Relaxed structures: R-3m KLaS2(10-14) on C2/m As2Te3(001)

4 cells of KLaS2(10-14) on 5 of As2Te3(001), with [3-2-1-1] along [1-30]; the film is strained by +3.1% and −4.8% in the plane and +0.7% along its normal. The learned potential PET-MAD placed the film on the substrate, for up to three pairs of terminations. DFT then relaxed up to 6 Å on each side of the interface, with the rest of the substrate held and the rest of the film rigid, and the same atoms of each slab alone.

The strained slab of R-3m KLaS2(10-14) alone (24 K, 24 La and 48 S atoms), relaxed in r2SCAN+rVV10:
96
Lattice="-6.0325 -7.3267 0 14.0758 -7.3267 0 0 0 28.8" pbc="T T F"
K 2.014 -9.717 6.649
K 12.065 -9.714 6.647
S -1.28 -8.822 6.609
S 8.773 -8.822 6.606
K 0.001 -6.051 6.642
K 10.053 -6.051 6.64
S -3.291 -5.158 6.606
S 6.763 -5.159 6.604
S 7.353 -14.259 6.878
La 8.138 -11.512 6.859
S 5.341 -10.597 6.878
La -3.926 -7.849 6.859
La 6.126 -7.849 6.858
S 3.33 -6.933 6.877
La 4.116 -4.185 6.859
S 1.32 -3.269 6.877
S 7.945 -11.575 9.663
S -4.121 -7.911 9.663
S 5.933 -7.911 9.662
S 3.923 -4.248 9.662
La 5.149 -10.653 9.765
K -0.853 -8.806 9.799
K 9.207 -8.807 9.796
La 3.138 -6.99 9.765
La 13.192 -6.99 9.765
K -2.857 -5.145 9.796
K 7.197 -5.145 9.795
La 1.127 -3.327 9.765
S 2.399 -9.712 9.936
S 0.387 -6.048 9.936
S 10.442 -6.048 9.936
S -1.624 -2.385 9.936
S 5.077 -10.668 12.687
S 3.066 -7.004 12.687
S 13.12 -7.005 12.687
S 1.055 -3.341 12.687
K 8.329 -11.557 12.856
La 2.296 -9.724 12.855
K -3.735 -7.894 12.856
K 6.319 -7.894 12.856
La 0.285 -6.061 12.855
La 10.339 -6.061 12.855
K 4.308 -4.231 12.856
La -1.726 -2.397 12.855
S -0.487 -8.784 13.025
S 9.567 -8.784 13.025
S -2.498 -5.121 13.025
S 7.556 -5.121 13.025
S 2.167 -9.704 15.769
S 0.156 -6.04 15.769
S 10.21 -6.04 15.769
S -1.855 -2.377 15.769
K 7.43 -14.256 15.938
K 5.419 -10.593 15.938
La -0.614 -8.76 15.938
La 9.44 -8.76 15.938
K 3.409 -6.93 15.938
La -2.625 -5.096 15.938
La 7.429 -5.096 15.938
K 1.398 -3.266 15.938
S 8.668 -11.483 16.107
S -3.397 -7.82 16.107
S 6.657 -7.82 16.107
S 4.646 -4.156 16.107
S -0.71 -8.771 18.851
S 9.345 -8.771 18.851
S -2.72 -5.107 18.851
S 7.334 -5.107 18.851
La 8.594 -11.488 19.021
K 2.534 -9.673 19.003
La -3.471 -7.825 19.021
La 6.583 -7.825 19.021
K 0.523 -6.01 19.003
K 10.577 -6.01 19.003
La 4.572 -4.162 19.021
K -1.488 -2.347 19.003
S 7.803 -14.23 19.121
S 5.792 -10.567 19.121
S 3.781 -6.904 19.121
S 1.77 -3.24 19.121
La 7.629 -14.293 21.93
S 8.426 -11.543 21.89
La 5.618 -10.63 21.93
S -3.639 -7.88 21.89
S 6.415 -7.88 21.89
La 3.607 -6.967 21.93
S 4.404 -4.217 21.89
La 1.596 -3.303 21.93
K -0.327 -8.744 22.118
K 9.727 -8.744 22.118
K -2.338 -5.081 22.118
K 7.716 -5.081 22.118
S 2.977 -9.645 22.18
S 0.966 -5.982 22.18
S 11.021 -5.982 22.18
S -1.044 -2.318 22.18
